Relaxed structures from a DFT study of a C vacancy near the interface of SiO2 on the polar faces of 4H-SiC

They can include metastable forms and reference structures, such as a clean host or a free molecule. Learned potentials proposed many of the starting structures, and made any amorphous part.

A periodic cell (C181H16O126Si240, charge -2), relaxed in HSE06:
563
Lattice="10.6704 11.089 0 -11.524 11.089 0 -0.8096 0.6209 25.9901" pbc="T T T"
C 4.059 4.634 0.513
C 3.629 15.726 0.509
C 3.166 7.624 0.634
C 2.737 18.715 0.638
C 0.969 5.301 0.733
C -4.946 6.865 0.71
C 6.153 6.864 0.716
C -2.828 9.034 0.708
C 8.271 9.032 0.717
C -3.564 12.138 0.741
C 7.536 12.138 0.742
C -6.589 12.721 0.656
C 4.505 12.725 0.657
C 0.54 16.39 0.734
C 1.885 2.381 0.774
C -1.084 3.055 0.807
C -1.915 6.07 0.808
C 0.18 8.291 0.81
C -5.794 9.818 0.788
C 5.302 9.818 0.791
C -8.781 10.562 0.774
C 2.316 10.562 0.767
C -0.675 11.204 0.774
C 10.423 11.201 0.789
C 1.457 13.472 0.767
C -1.513 14.142 0.8
C -4.494 14.98 0.792
C 6.603 14.981 0.785
C -2.342 17.157 0.816
C -0.248 19.379 0.818
Si 2.751 5.852 1.182
Si -7.897 13.986 1.245
Si 3.197 13.989 1.242
Si 2.321 16.942 1.183
Si -6.225 8.088 1.342
Si 4.873 8.087 1.344
Si -4.067 10.329 1.282
Si 7.031 10.328 1.285
Si -5.79 16.219 1.308
Si 5.305 16.22 1.301
Si 0.607 3.581 1.4
Si -2.363 4.323 1.399
Si -0.229 6.586 1.443
Si -3.247 7.324 1.355
Si 1.892 8.82 1.351
Si -1.119 9.501 1.385
Si -7.064 11.044 1.374
Si 4.032 11.045 1.371
Si -10.066 11.751 1.399
Si 1.03 11.752 1.39
Si -4.929 13.266 1.366
Si 6.168 13.267 1.361
Si 0.177 14.669 1.397
Si -2.79 15.41 1.404
Si -0.656 17.674 1.45
Si -3.673 18.411 1.363
Si 1.464 19.909 1.358
Si -1.546 20.588 1.397
Si -1.894 12.455 1.509
Si 9.204 12.455 1.514
C 2.749 5.842 3.128
C 2.319 16.934 3.128
C -3.226 7.321 3.233
C -6.225 8.074 3.221
C 4.874 8.073 3.222
C 1.901 8.805 3.233
C -4.068 10.315 3.195
C 7.03 10.314 3.197
C -7.065 11.037 3.249
C 4.031 11.037 3.243
C -4.934 13.242 3.246
C 6.164 13.242 3.239
C -7.905 13.987 3.169
C 3.189 13.99 3.162
C -5.8 16.201 3.204
C 5.296 16.203 3.196
C -3.653 18.409 3.242
C 1.474 19.896 3.241
C 0.617 3.609 3.271
C -2.365 4.36 3.265
C -0.226 6.572 3.291
C -1.103 9.522 3.26
C -10.058 11.757 3.272
C 1.037 11.758 3.262
C -1.927 12.478 3.338
C 9.172 12.477 3.342
C 0.188 14.699 3.268
C -2.793 15.448 3.271
C -0.653 17.662 3.298
C -1.529 20.61 3.272
Si 2.339 4.126 3.83
Si 4.444 6.343 3.833
Si -4.51 8.574 3.84
Si 6.586 8.573 3.845
Si 4.878 14.478 3.846
Si 1.91 15.217 3.826
Si 4.016 17.432 3.828
Si 0.207 1.896 3.932
Si -0.656 4.845 3.897
Si -3.665 5.597 3.857
Si 1.494 7.071 3.853
Si -1.52 7.805 3.891
Si -7.496 9.308 3.874
Si 3.602 9.308 3.87
Si 0.614 10.027 3.882
Si -2.376 10.752 3.904
Si 8.719 10.751 3.911
Si -5.357 11.519 3.871
Si 5.739 11.519 3.867
Si -8.342 12.269 3.867
Si 2.754 12.27 3.859
Si -0.221 12.986 3.926
Si -3.23 13.724 3.9
Si 7.868 13.724 3.895
Si -6.218 14.478 3.854
Si -1.083 15.934 3.902
Si -4.091 16.685 3.866
Si 1.065 18.162 3.86
Si -1.948 18.893 3.901
Si 0.186 21.115 3.893
C 2.34 4.124 5.735
C -3.661 5.597 5.74
C 4.448 6.345 5.731
C 1.489 7.069 5.739
C -4.513 8.568 5.733
C 6.582 8.568 5.739
C 5.737 11.508 5.749
C 2.751 12.265 5.75
C -6.216 14.472 5.749
C 4.88 14.472 5.736
C 1.91 15.218 5.727
C 4.02 17.435 5.724
C 1.06 18.164 5.749
C 0.196 1.897 5.799
C -0.658 4.848 5.767
C -1.518 7.807 5.765
C -7.497 9.306 5.762
C 3.601 9.305 5.754
C 0.616 10.03 5.767
C -2.379 10.756 5.777
C 8.715 10.754 5.785
C -5.36 11.508 5.757
C -8.345 12.262 5.764
C -0.233 12.989 5.79
C -3.233 13.723 5.773
C 7.867 13.723 5.765
C -1.087 15.94 5.774
C -4.088 16.687 5.751
C -1.947 18.897 5.778
C 0.187 21.119 5.781
Si 0.636 3.629 6.385
Si -2.374 4.361 6.372
Si 2.758 5.844 6.388
Si -0.22 6.577 6.37
Si -3.238 7.328 6.361
Si -6.218 8.068 6.374
Si 4.876 8.072 6.381
Si 1.902 8.794 6.384
Si -1.09 9.532 6.399
Si -4.086 10.279 6.4
Si 7.003 10.28 6.407
Si -7.065 11.027 6.397
Si 4.03 11.029 6.391
Si -10.048 11.757 6.412
Si 1.05 11.76 6.4
Si -1.949 12.486 6.389
Si 9.145 12.485 6.391
Si -4.942 13.229 6.386
Si 6.155 13.228 6.375
Si -7.915 13.982 6.395
Si 3.179 13.984 6.385
Si 0.21 14.718 6.386
Si -2.801 15.452 6.382
Si -5.801 16.204 6.371
Si 5.297 16.201 6.359
Si 2.33 16.934 6.386
Si -0.649 17.668 6.38
Si -3.669 18.419 6.375
Si 1.474 19.887 6.397
Si -1.523 20.621 6.41
C -2.37 4.359 8.24
C -0.216 6.58 8.236
C -3.241 7.335 8.228
C 6.154 13.22 8.24
C -5.804 16.206 8.248
C 5.294 16.204 8.231
C -0.646 17.672 8.25
C -3.674 18.426 8.245
C 0.641 3.627 8.255
C 2.754 5.839 8.278
C -6.217 8.067 8.261
C 4.876 8.071 8.267
C -9.198 8.798 8.281
C 1.899 8.787 8.257
C -1.091 9.536 8.271
C -4.088 10.284 8.284
C 6.998 10.284 8.29
C -7.068 11.022 8.288
C 4.023 11.028 8.269
C -10.051 11.759 8.294
C 1.044 11.763 8.271
C -1.951 12.483 8.252
C 9.143 12.48 8.255
C -4.946 13.218 8.263
C -7.914 13.974 8.287
C 3.178 13.981 8.264
C 0.216 14.718 8.256
C -2.798 15.449 8.253
C 2.326 16.934 8.273
C -1.525 20.625 8.288
Si -1.063 3.105 8.848
Si -1.939 6.116 8.818
Si 6.558 14.948 8.83
Si -4.537 14.952 8.845
Si -2.371 17.209 8.835
Si 1.048 5.346 8.912
Si -4.938 6.831 8.885
Si -7.915 7.565 8.92
Si 3.18 7.567 8.92
Si 0.193 8.3 8.896
Si -2.803 9.047 8.9
Si -5.792 9.784 8.924
Si 5.283 9.798 8.944
Si -8.771 10.522 8.921
Si 2.317 10.517 8.895
Si -0.664 11.267 8.907
Si -3.648 12.01 8.922
Si 7.435 12.011 8.92
Si -6.643 12.741 8.946
Si 4.451 12.753 8.928
Si -9.619 13.49 8.929
Si 1.485 13.485 8.929
Si -1.483 14.195 8.855
Si -7.495 15.698 8.924
Si 3.602 15.697 8.918
Si 0.623 16.434 8.917
Si -5.375 17.931 8.905
Si -0.239 19.391 8.909
Si -3.247 20.143 8.918
Si -1.1 22.356 8.914
C -1.049 3.09 10.702
C -1.941 6.122 10.657
C 2.29 10.496 10.738
C -1.467 14.181 10.708
C -4.544 14.943 10.691
C 6.556 14.945 10.67
C -2.373 17.215 10.678
C 1.045 5.336 10.814
C -4.936 6.835 10.773
C -7.911 7.569 10.819
C 3.181 7.557 10.816
C 0.181 8.285 10.773
C -2.809 9.045 10.785
C -5.79 9.785 10.822
C 5.264 9.809 10.843
C -8.774 10.522 10.805
C -11.774 11.273 10.799
C -0.674 11.27 10.784
C -3.642 12.015 10.826
C 7.441 12.017 10.82
C 4.458 12.772 10.806
C -9.619 13.494 10.829
C 1.489 13.482 10.821
C -7.489 15.693 10.824
C 3.608 15.701 10.804
C 0.623 16.428 10.818
C -5.38 17.934 10.797
C -0.246 19.384 10.794
C -3.257 20.146 10.806
C -6.643 12.737 10.868
Si -2.372 4.357 11.082
Si -2.788 15.441 11.096
Si -5.334 5.094 11.381
Si -0.266 6.558 11.39
Si -3.221 7.3 11.378
Si -9.21 8.794 11.421
Si 1.884 8.789 11.418
Si -1.087 9.54 11.386
Si -4.076 10.282 11.437
Si 1.059 11.734 11.414
Si -10.061 11.76 11.409
Si 6.164 13.26 11.447
Si -5.759 16.192 11.4
Si -0.69 17.643 11.401
Si -3.662 18.398 11.399
Si -1.534 20.632 11.4
Si -1.526 1.425 11.453
Si 0.596 3.617 11.456
Si 2.757 5.839 11.457
Si -6.2 8.059 11.461
Si 4.866 8.09 11.496
Si 6.967 10.299 11.46
Si -7.077 10.995 11.48
Si 3.929 11.072 11.508
Si -1.919 12.509 11.461
Si -4.913 13.254 11.453
Si -7.924 13.986 11.5
Si 3.187 13.975 11.529
Si 0.197 14.692 11.458
Si 2.343 16.922 11.454
C -2.347 4.35 12.8
C -2.774 15.42 12.818
C -1.097 9.536 13.248
C 1.133 11.666 13.231
C -5.268 5.101 13.254
C -0.302 6.507 13.284
C -3.2 7.269 13.268
C 1.819 8.705 13.274
C -4.073 10.282 13.323
C 6.934 10.319 13.336
C -10.054 11.756 13.264
C -5.711 16.175 13.28
C -0.718 17.611 13.299
C -3.649 18.368 13.291
C 1.439 19.874 13.294
C -1.539 20.648 13.264
C -1.522 1.453 13.423
C 0.561 3.612 13.405
C 2.776 5.828 13.355
C -6.181 8.057 13.4
C 4.865 8.081 13.434
C -7.078 10.973 13.402
C -1.884 12.53 13.437
C -4.888 13.261 13.38
C 6.235 13.326 13.362
C 3.215 13.976 13.418
C 0.175 14.686 13.397
C 2.365 16.931 13.354
C -7.936 13.994 13.456
Si -0.908 4.79 13.833
Si -3.46 5.439 13.771
Si -1.505 7.803 13.825
Si 0.624 10.011 13.848
Si -1.301 15.852 13.838
Si -3.878 16.522 13.794
Si -1.948 18.897 13.844
Si -2.742 2.897 13.851
Si -6.537 6.291 13.911
Si 4.531 6.31 13.935
Si 1.397 7.026 13.89
Si -4.431 8.526 13.949
Si -10.502 10.034 13.878
Si -2.348 10.771 13.916
Si 8.667 10.786 13.924
Si 3.258 11.655 13.86
Si -3.132 13.953 13.873
Si 4.912 14.506 13.921
Si 0.998 18.133 13.889
Si 0.213 1.861 13.986
Si 2.248 4.172 14.034
Si 6.608 8.561 13.966
Si -7.548 9.206 14.026
Si -5.348 11.514 13.959
Si -8.365 12.224 13.955
Si -0.061 12.896 13.968
Si -6.166 14.498 13.952
Si 1.893 15.202 14.012
Si 3.416 9.236 14.147
Si 5.639 11.658 14.051
C -2.375 4.412 15.115
C -2.784 15.483 15.128
H 1.242 7.037 15.343
H 0.835 18.214 15.337
O -6.29 6.162 15.546
O -1.56 7.924 15.459
O -10.433 10.199 15.525
O 0.687 10.164 15.496
O -2.356 10.506 15.549
O 2.722 11.919 15.496
O -2.003 19.027 15.476
O 4.745 6.114 15.568
O -4.101 8.561 15.581
O 6.971 8.569 15.596
O -7.772 8.932 15.648
O 8.737 10.509 15.552
O -5.455 11.526 15.58
O -8.575 12.105 15.586
O 0.17 12.72 15.629
O -6.003 14.686 15.586
O 5.106 14.723 15.563
O 1.621 15.542 15.635
O 0.421 1.641 15.65
O 2.001 4.423 15.66
O 3.192 8.675 15.711
O 5.943 11.576 15.654
Si -2.597 8.995 16.102
Si 1.281 11.565 16.115
Si -3.055 20.094 16.112
H -2.394 4.451 16.2
Si -10 11.618 16.206
H -2.795 15.521 16.213
Si -6.362 15.957 16.517
Si 4.782 15.991 16.496
H -0.695 1.744 17.092
Si 2.384 5.024 17.118
Si -8.018 8.223 17.098
Si -5.292 11.836 17.139
H -1.03 12.811 17.063
Si 2.004 16.196 17.063
O 2.028 17.817 17.079
O 2.395 6.625 17.234
Si 3.01 8.127 17.202
Si 5.838 11.861 17.202
O -4.049 12.846 17.323
O -7.65 15.562 17.417
O 3.487 15.661 17.41
O 7.019 12.924 17.473
O -4.797 5.252 17.639
O -2.33 8.939 17.672
O 1.344 11.436 17.745
O -6.619 12.564 17.739
O 4.473 12.574 17.736
O -5.277 16.33 17.654
O -2.789 20.041 17.684
O -6.561 8.181 17.788
O -9.863 11.473 17.81
O 4.485 8.162 17.868
O -5.04 10.407 17.874
O 6.028 10.414 17.934
O -1.46 12.643 17.913
O -1.052 1.536 17.965
O -9.016 9.069 18.06
O 2.016 8.983 18.157
O 1.484 4.429 18.326
O 1.105 15.661 18.305
Si -2.87 13.238 18.354
Si 8.237 13.271 18.442
O -2.283 3.801 18.541
O -2.787 14.862 18.5
Si -5.512 9.053 18.63
Si 5.548 9.056 18.673
O -2.582 17.577 18.706
O -2.101 6.498 18.759
Si -2.687 8.002 18.928
Si -9.606 10.302 18.924
Si 1.495 10.312 18.913
Si -3.147 19.084 18.925
O -4.299 8.063 19.024
O -4.755 19.151 19.048
Si 4.138 13.307 19.138
Si -5.198 5.032 19.229
Si -6.954 13.282 19.154
Si -5.653 16.107 19.249
O 2.574 13.683 19.296
O -8.52 13.625 19.353
O 5.049 14.583 19.445
Si -2.364 5.085 19.516
O -6.048 14.558 19.456
Si -2.826 16.161 19.466
Si 1.47 14.796 19.634
Si 1.881 3.635 19.686
H -6.228 5.954 19.698
O 0.073 10.107 19.658
H -6.696 17.008 19.728
O -0.34 21.108 19.666
O -3.293 12.541 19.759
O 7.821 12.587 19.846
O -6.214 9.51 20.001
O -3.856 5.218 20.123
O 4.875 9.524 20.056
O -8.56 10.638 20.142
O 2.53 10.658 20.144
O -4.3 16.301 20.118
O -2.045 8.648 20.248
O 0.108 14.105 20.179
O -2.479 19.7 20.25
O 0.53 2.955 20.264
O -6.51 12.205 20.264
O 4.561 12.24 20.27
O -1.732 15.953 20.632
O -1.298 4.846 20.705
Si -7.014 10.733 20.658
Si 4.067 10.764 20.672
Si -0.987 9.725 20.807
Si -1.424 20.777 20.815
O 2.426 4.634 20.876
O 2.012 15.751 20.862
O 9.277 10.975 21.349
Si -2.834 12.266 21.273
Si 8.282 12.255 21.338
Si -0.935 14.699 21.276
Si -0.504 3.59 21.35
O -1.832 10.995 21.351
O -1.982 13.571 21.734
O -1.536 2.46 21.827
O 1.065 6.69 21.761
O 0.636 17.787 21.761
O -0.22 9.011 22.048
O -0.664 20.09 22.071
Si 1.669 5.243 22.179
O -6.566 10.67 22.217
O 4.508 10.712 22.236
O -4.172 12.042 22.188
O 6.942 12.018 22.239
Si 1.237 16.334 22.163
O 0.435 4.221 22.531
O -0.007 15.311 22.478
Si 0.206 7.636 22.752
Si -0.227 18.716 22.764
Si -5.465 11.534 23.05
Si 5.627 11.536 23.078
O -1.115 6.798 23.22
O -1.546 17.873 23.223
O 2.56 5.508 23.504
O 2.112 16.586 23.502
O -6.304 12.657 23.828
O 4.815 12.674 23.859
O 1.153 7.92 24.04
O -2.257 4.465 24.13
O -2.694 15.551 24.127
O 0.721 19.004 24.051
O -7.402 14.789 24.243
O 3.688 14.793 24.242
O -6.024 6 24.323
O -7.168 8.188 24.287
O 3.936 8.184 24.288
O -4.429 8.256 24.301
O -4.918 10.667 24.288
O 6.156 10.65 24.311
O 0.002 11.259 24.349
O -1.775 13.121 24.336
O -6.438 17.084 24.332
O -4.846 19.34 24.307
O -1.321 2.04 24.367
O -8.723 10.117 24.352
O 2.379 10.116 24.35
O -2.38 10.374 24.359
O -11.1 11.248 24.36
O -8.895 12.67 24.384
O 2.21 12.669 24.378
O -2.819 21.478 24.365
Si -1.498 5.883 24.488
Si -1.932 16.964 24.494
Si -7.835 16.265 24.62
Si 3.25 16.267 24.614
Si -5.785 7.52 24.837
Si 5.319 7.518 24.842
Si -8.663 8.564 24.781
Si 2.44 8.562 24.777
Si -3.783 9.681 24.846
Si -7.44 13.29 24.761
Si 3.657 13.297 24.767
Si 7.311 9.68 24.857
Si -9.599 11.324 24.925
Si 1.501 11.325 24.918
Si -1.465 11.631 24.905
Si 9.634 11.631 24.922
Si -2.294 3.128 25.078
Si -2.731 14.212 25.069
O -0.094 5.672 25.311
O -0.525 16.756 25.312
O -2.54 6.769 25.366
O -4.084 13.24 25.356
O 7.028 13.235 25.358
O -2.968 17.853 25.374
H 0.992 3.008 25.671
H -0.65 8.866 25.706
H 4.464 10.448 25.689
H -6.635 10.451 25.686
H 0.564 14.102 25.664
H -5.274 15.588 25.689
H 5.824 15.589 25.681
H -1.079 19.956 25.714
